Relaxed structures from a DFT study of a Si dangling bond (backed by three Si) near the interface of Si2N2O on Si(001)

They can include metastable forms and reference structures, such as a clean host or a free molecule. Learned potentials proposed many of the starting structures, and made any amorphous part.

A reaction's end (H8N50O25Si161), relaxed in r2SCAN:
244
Lattice="11.5491 0 0 0 11.5491 0 -0.0578 0.2343 28.0609" pbc="T T T"
O 7.35 7.467 0.106
N 11.314 0.221 0.184
N 3.499 3.323 0.357
Si 9.473 3.942 0.729
Si 9.883 7.849 0.726
Si 6.53 11.486 0.674
H 0.049 7.748 0.781
Si 1.369 0.342 0.892
Si 5.096 3.695 0.922
Si 5.887 7.634 0.88
Si 1.624 7.771 0.928
Si 9.68 0.092 1.006
Si 2.074 4.006 1.137
Si 5.81 1.81 2.11
Si 9.547 5.916 2.089
Si 5.956 9.652 2.111
Si 1.909 9.839 2.056
Si 9.515 2.075 2.241
Si 5.569 5.705 2.193
Si 9.683 9.652 2.257
Si 1.662 2.082 2.42
Si 1.926 5.944 2.383
Si 3.899 9.762 3.399
Si 3.801 1.916 3.488
Si 7.614 5.797 3.478
Si 7.619 1.993 3.595
Si 11.433 5.805 3.564
Si 7.755 9.642 3.611
Si 0.054 9.715 3.58
Si 11.341 2.043 3.738
Si 3.824 5.92 3.712
Si 3.819 0.052 4.899
Si 7.672 0.05 4.934
Si 3.823 3.871 4.883
Si 7.644 3.928 4.918
Si 7.66 7.704 4.923
Si 11.518 7.763 4.913
Si 3.854 7.895 4.926
Si 11.493 0.059 4.983
Si 11.461 3.964 5.022
Si 1.902 0.067 6.286
Si 5.739 0.073 6.279
Si 1.905 3.898 6.264
Si 5.725 3.929 6.272
Si 9.535 3.94 6.331
Si 9.589 7.749 6.298
Si 1.907 7.786 6.274
Si 5.755 7.803 6.315
Si 9.571 11.595 6.331
Si 1.903 1.996 7.644
Si 5.742 2.011 7.634
Si 1.927 5.826 7.612
Si 5.721 5.84 7.648
Si 9.577 1.997 7.661
Si 9.577 5.84 7.69
Si 1.886 9.7 7.656
Si 5.749 9.727 7.674
Si 9.567 9.677 7.684
Si 3.824 2.024 9.001
Si 7.653 2.007 9.016
Si 11.52 2.001 8.998
Si 0.001 5.801 8.984
Si 3.808 5.818 9.02
Si 7.642 5.833 9.031
Si 3.816 9.717 9.025
Si 11.519 9.691 9.022
Si 7.65 9.722 9.057
Si -0.002 7.722 10.324
Si 3.816 7.756 10.336
Si 3.824 0.128 10.371
Si 7.656 0.12 10.41
Si 11.524 0.094 10.365
Si -0.012 3.9 10.4
Si 3.805 3.905 10.423
Si 7.657 3.902 10.416
Si 7.638 7.764 10.361
Si 9.608 7.729 11.638
Si 9.609 0.106 11.731
Si 1.904 0.165 11.728
Si 5.714 7.726 11.71
Si 1.91 7.76 11.698
Si 5.721 0.13 11.773
Si 1.885 3.9 11.821
Si 5.728 3.881 11.793
Si 9.607 3.894 11.766
Si 9.622 9.655 12.949
Si 1.901 9.743 12.957
Si 5.693 9.677 12.988
Si 5.744 5.815 13.118
Si 1.917 5.873 13.12
Si 9.572 5.86 13.061
Si 9.654 1.982 13.181
Si 1.885 1.998 13.266
Si 5.718 2.011 13.258
Si 7.666 9.543 14.208
Si 3.771 9.7 14.34
Si -0.003 9.826 14.282
Si 11.489 5.993 14.393
Si 7.732 1.939 14.53
Si 3.849 5.802 14.513
Si 7.676 5.777 14.472
Si 3.787 1.988 14.711
Si 11.513 2.041 14.695
Si 7.661 11.368 15.597
Si 7.601 7.75 15.736
Si 3.778 7.806 15.721
Si -0.021 7.998 15.669
Si 7.823 3.889 15.906
Si 0 4.191 15.852
Si 3.798 11.444 15.911
Si 11.438 11.495 15.942
Si 3.807 4.004 16.09
Si 9.56 8.22 16.912
Si 5.847 10.694 16.897
Si 1.856 7.87 17.081
Si 5.652 8.179 17.063
Si 5.9 3.672 17.227
Si 9.369 11.119 17.169
Si 9.74 4.42 17.327
Si 1.799 4.646 17.328
Si 1.827 11.11 17.256
O 9.294 1.01 18.002
N 1.689 6.307 18.029
N 1.907 9.45 17.979
N 9.107 9.59 18.056
N 6.091 2.196 18.263
H 10.082 3.348 18.287
O 5.322 7.271 18.433
O 1.492 3.511 18.494
Si 9.774 6.582 18.47
N 1.933 0.666 18.6
N 6.316 4.697 18.623
Si 6.163 0.499 18.726
N 8.265 7.155 19.099
Si 1.73 2.21 19.42
Si 5.507 5.979 19.422
Si 8.858 1.461 19.486
Si 6.65 3.268 19.505
Si 8.307 8.85 19.484
N 4.863 11.216 19.605
Si 3.321 0.347 19.705
Si 1.119 6.559 19.683
N 11.025 7.049 19.65
Si 1.659 9.458 19.683
N 7.507 0.479 19.875
H 7.92 6.675 19.925
O 6.823 9.388 19.933
N 3.377 2.054 19.96
N 8.25 3.019 19.968
N 4.112 5.136 19.991
O 0.082 9.659 20.03
N 2.113 7.914 20.337
O 10.131 1.17 20.446
N 2.521 10.636 20.601
Si 4.123 3.413 20.66
Si 10.853 8.405 20.729
Si 5.518 10.013 20.747
O 5.716 3.123 20.843
N 1.341 5.315 20.783
O 6.275 6.473 20.83
N 0.814 2.49 20.942
N 9.234 8.791 20.95
Si 3.003 5.472 21.236
N 4.737 8.59 21.431
Si 7.501 0.337 21.592
Si 10.852 2.069 21.595
Si 8.438 3.269 21.684
O 10.05 3.498 21.79
Si 1.344 3.905 21.788
Si 3.085 8.129 21.802
N 3.062 3.879 21.873
N 6.033 11.135 21.987
H 7.695 4.441 22.122
Si 5.918 7.452 22.107
O -0.013 8.205 22.194
Si 2.421 10.782 22.274
N 8.72 10.98 22.344
N 8.042 1.774 22.489
N 3.066 6.58 22.511
Si 8.693 9.296 22.491
O 3.615 11.729 22.719
N 7.177 8.476 22.753
O 1.074 11.417 22.849
N 2.595 9.261 22.975
Si 5.137 0.323 23.216
N 10.755 1.425 23.218
Si 9.139 0.721 23.414
N 5.17 2.035 23.379
H 6.048 2.535 23.42
N 0.815 4.268 23.441
N 5.394 6.384 23.463
H 6.796 8.804 23.642
Si 11.113 8.083 23.758
Si 0.809 1.078 23.898
O 7.954 6.048 23.853
N 10.547 6.504 23.938
N 9.744 9.131 23.925
N 2.197 2.117 23.963
Si 3.789 5.96 23.976
Si 3.874 2.599 24.298
N 3.5 4.306 24.438
Si 11.333 5.112 24.435
Si 6.538 5.967 24.613
Si 2.219 9.367 24.633
Si 1.893 3.671 24.669
Si 9.219 5.939 24.81
N 5.414 11.358 24.813
N 0.905 8.224 24.854
N 8.526 11.577 24.911
N 9.89 4.355 25.021
H 1.819 10.704 24.96
H 5.248 10.407 25.114
O 6.545 4.466 25.223
Si 9.203 10.04 25.288
N 3.236 6.776 25.394
O 0.556 0.705 25.46
O 3.51 9.293 25.692
O 6.451 7.108 25.781
N 0.684 5.552 25.888
Si 1.545 6.99 25.878
N 4.119 2.068 25.968
Si 5.413 0.97 26.072
N 6.854 1.956 26.15
O 8.046 9.203 26.086
O 8.925 6.683 26.222
N 9.79 1.748 26.342
N 1.621 3.243 26.336
O 10.403 10.49 26.298
Si 8.253 0.988 26.376
Si 9.76 3.445 26.457
Si 10.967 0.477 26.557
Si 6.869 3.626 26.599
Si 7.725 7.711 26.604
Si 3.618 7.945 26.603
Si 2.933 2.429 27.141
Si 0.79 4.428 27.263
N 8.361 3.896 27.362
N 2.074 7.686 27.38
O 5.435 11.652 27.461
O 5.774 4.239 27.58
N 10.777 4.01 27.709
O 4.752 8.051 27.716
O 2.391 1.012 27.785
N 8.128 0.287 28.007

A reaction's end (H8N50O25Si161), relaxed in HSE06:
244
Lattice="11.5491 0 0 0 11.5491 0 -0.0578 0.2343 28.0609" pbc="T T T"
O 7.346 7.486 0.102
N 11.316 0.217 0.179
N 3.506 3.315 0.366
Si 9.487 3.942 0.736
Si 9.853 7.848 0.728
Si 6.539 11.501 0.676
H 0.043 7.735 0.789
Si 1.368 0.34 0.891
Si 5.098 3.688 0.94
Si 5.881 7.639 0.875
Si 1.609 7.764 0.92
Si 9.685 0.095 0.999
Si 2.082 4 1.139
Si 5.815 1.809 2.129
Si 9.547 5.915 2.099
Si 5.953 9.659 2.107
Si 1.901 9.834 2.055
Si 9.522 2.073 2.244
Si 5.568 5.71 2.197
Si 9.68 9.656 2.26
Si 1.664 2.079 2.421
Si 1.926 5.943 2.383
Si 3.895 9.765 3.396
Si 3.801 1.914 3.492
Si 7.611 5.797 3.483
Si 7.627 1.995 3.603
Si 11.434 5.806 3.567
Si 7.751 9.644 3.61
Si 0.052 9.714 3.581
Si 11.345 2.043 3.741
Si 3.822 5.925 3.714
Si 3.816 0.05 4.901
Si 7.672 0.05 4.937
Si 3.823 3.873 4.881
Si 7.645 3.93 4.924
Si 7.658 7.707 4.923
Si 11.517 7.764 4.915
Si 3.851 7.9 4.926
Si 11.493 0.058 4.985
Si 11.461 3.965 5.024
Si 1.899 0.067 6.288
Si 5.737 0.073 6.279
Si 1.906 3.9 6.264
Si 5.723 3.93 6.272
Si 9.536 3.942 6.334
Si 1.905 7.789 6.274
Si 5.753 7.805 6.314
Si 9.587 7.751 6.298
Si 9.571 11.595 6.332
Si 1.901 1.998 7.643
Si 5.74 2.012 7.634
Si 1.926 5.828 7.611
Si 5.72 5.842 7.647
Si 9.576 1.998 7.662
Si 9.576 5.842 7.692
Si 1.884 9.701 7.657
Si 5.748 9.728 7.674
Si 9.566 9.678 7.685
Si 3.821 2.026 9
Si 7.652 2.008 9.015
Si 11.518 2.003 8.998
Si 0 5.803 8.983
Si 3.807 5.82 9.019
Si 7.64 5.834 9.031
Si 3.813 9.719 9.024
Si 11.517 9.692 9.022
Si 7.649 9.723 9.057
Si -0.002 7.724 10.322
Si 3.814 7.758 10.334
Si 3.822 0.129 10.37
Si 7.654 0.121 10.409
Si 11.523 0.096 10.364
Si -0.013 3.901 10.399
Si 3.802 3.907 10.421
Si 7.655 3.903 10.415
Si 7.637 7.766 10.36
Si 9.607 7.73 11.636
Si 9.608 0.107 11.729
Si 1.902 0.166 11.726
Si 5.712 7.73 11.707
Si 1.909 7.76 11.697
Si 5.719 0.133 11.771
Si 1.883 3.901 11.82
Si 5.725 3.883 11.79
Si 9.605 3.895 11.765
Si 9.623 9.656 12.947
Si 1.901 9.743 12.955
Si 5.691 9.681 12.986
Si 5.74 5.82 13.111
Si 1.915 5.875 13.118
Si 9.57 5.862 13.059
Si 9.653 1.983 13.178
Si 1.882 1.997 13.264
Si 5.714 2.013 13.255
Si 7.665 9.547 14.202
Si 3.77 9.699 14.339
Si -0.003 9.827 14.279
Si 11.488 5.995 14.391
Si 7.729 1.943 14.525
Si 3.848 5.803 14.508
Si 7.67 5.783 14.464
Si 3.784 1.986 14.707
Si 11.511 2.04 14.693
Si 7.658 11.37 15.592
Si 3.775 7.806 15.72
Si 7.599 7.756 15.729
Si -0.023 8.001 15.668
Si -0.003 4.191 15.849
Si 7.815 3.897 15.896
Si 3.796 11.44 15.909
Si 11.438 11.492 15.942
Si 3.806 4.003 16.082
Si 9.555 8.228 16.909
Si 5.847 10.69 16.894
Si 1.852 7.867 17.083
Si 5.654 8.176 17.056
Si 5.898 3.665 17.226
Si 9.366 11.12 17.164
Si 9.729 4.432 17.311
Si 1.798 4.643 17.324
Si 1.829 11.103 17.261
O 9.294 1.002 18.005
N 1.688 6.303 18.025
N 1.907 9.446 17.98
N 9.107 9.594 18.048
N 6.092 2.191 18.259
H 10.049 3.359 18.273
O 5.332 7.256 18.418
O 1.499 3.498 18.482
Si 9.774 6.591 18.462
N 1.943 0.659 18.606
N 6.313 4.685 18.62
Si 6.163 0.495 18.726
N 8.269 7.163 19.094
Si 1.736 2.207 19.421
Si 5.509 5.971 19.416
Si 8.856 1.457 19.486
Si 6.649 3.257 19.502
Si 8.313 8.857 19.477
N 11.028 7.046 19.642
N 4.868 11.215 19.604
Si 3.325 0.342 19.707
Si 1.122 6.555 19.679
Si 1.667 9.452 19.685
N 7.503 0.48 19.875
H 7.914 6.686 19.915
O 6.83 9.396 19.931
N 3.378 2.05 19.963
N 8.25 3.015 19.961
N 4.115 5.127 19.985
O 0.094 9.651 20.038
N 2.119 7.906 20.333
O 10.13 1.171 20.443
N 2.536 10.626 20.605
Si 4.126 3.412 20.655
Si 10.858 8.399 20.723
Si 5.527 10.018 20.749
O 5.716 3.118 20.838
N 1.349 5.312 20.779
O 6.27 6.471 20.823
N 0.815 2.492 20.935
N 9.242 8.8 20.939
Si 3.007 5.471 21.229
N 4.744 8.594 21.43
Si 7.503 0.338 21.591
Si 10.853 2.068 21.589
Si 8.441 3.26 21.675
O 10.051 3.493 21.781
Si 1.35 3.902 21.788
Si 3.094 8.13 21.794
N 3.067 3.879 21.87
N 6.035 11.139 21.991
H 7.699 4.432 22.118
Si 5.92 7.45 22.101
O -0.023 8.183 22.191
Si 2.429 10.777 22.279
N 8.717 10.979 22.344
N 8.049 1.769 22.483
N 3.087 6.58 22.498
Si 8.697 9.295 22.482
N 7.185 8.469 22.741
O 3.622 11.713 22.743
O 1.088 11.428 22.844
N 2.589 9.251 22.971
Si 5.143 0.322 23.227
N 10.76 1.421 23.208
Si 9.146 0.72 23.406
N 5.17 2.033 23.387
H 6.044 2.537 23.413
N 0.815 4.268 23.437
N 5.402 6.39 23.466
H 6.809 8.791 23.632
Si 11.108 8.075 23.754
Si 0.814 1.085 23.892
O 7.958 6.038 23.861
N 9.747 9.133 23.916
N 2.196 2.13 23.962
Si 3.796 5.963 23.97
N 10.544 6.501 23.954
Si 3.87 2.601 24.298
N 3.5 4.311 24.434
Si 11.334 5.107 24.435
Si 6.544 5.98 24.621
Si 2.21 9.352 24.628
Si 1.894 3.685 24.673
Si 9.218 5.933 24.823
N 0.9 8.209 24.848
N 5.428 11.365 24.824
H 1.786 10.685 24.944
N 8.54 11.587 24.909
N 9.896 4.355 25.032
H 5.232 10.424 25.133
O 6.548 4.491 25.256
Si 9.213 10.047 25.279
N 3.237 6.785 25.383
O 0.557 0.706 25.451
O 3.494 9.296 25.695
O 6.462 7.134 25.772
N 0.708 5.53 25.875
Si 1.55 6.981 25.867
N 4.122 2.075 25.967
Si 5.425 0.988 26.071
N 6.868 1.968 26.148
O 8.066 9.208 26.081
O 8.919 6.68 26.229
N 9.799 1.75 26.346
N 1.632 3.239 26.339
O 10.41 10.494 26.29
Si 8.262 0.994 26.376
Si 9.77 3.445 26.467
Si 10.972 0.478 26.551
Si 6.882 3.631 26.614
Si 7.734 7.723 26.604
Si 3.609 7.947 26.601
Si 2.938 2.428 27.145
Si 0.802 4.42 27.262
N 8.376 3.893 27.375
N 2.066 7.674 27.374
O 5.444 11.683 27.467
O 5.794 4.222 27.611
N 10.789 4.014 27.714
O 4.74 8.041 27.715
O 2.392 1.014 27.791
N 8.133 0.296 28.007
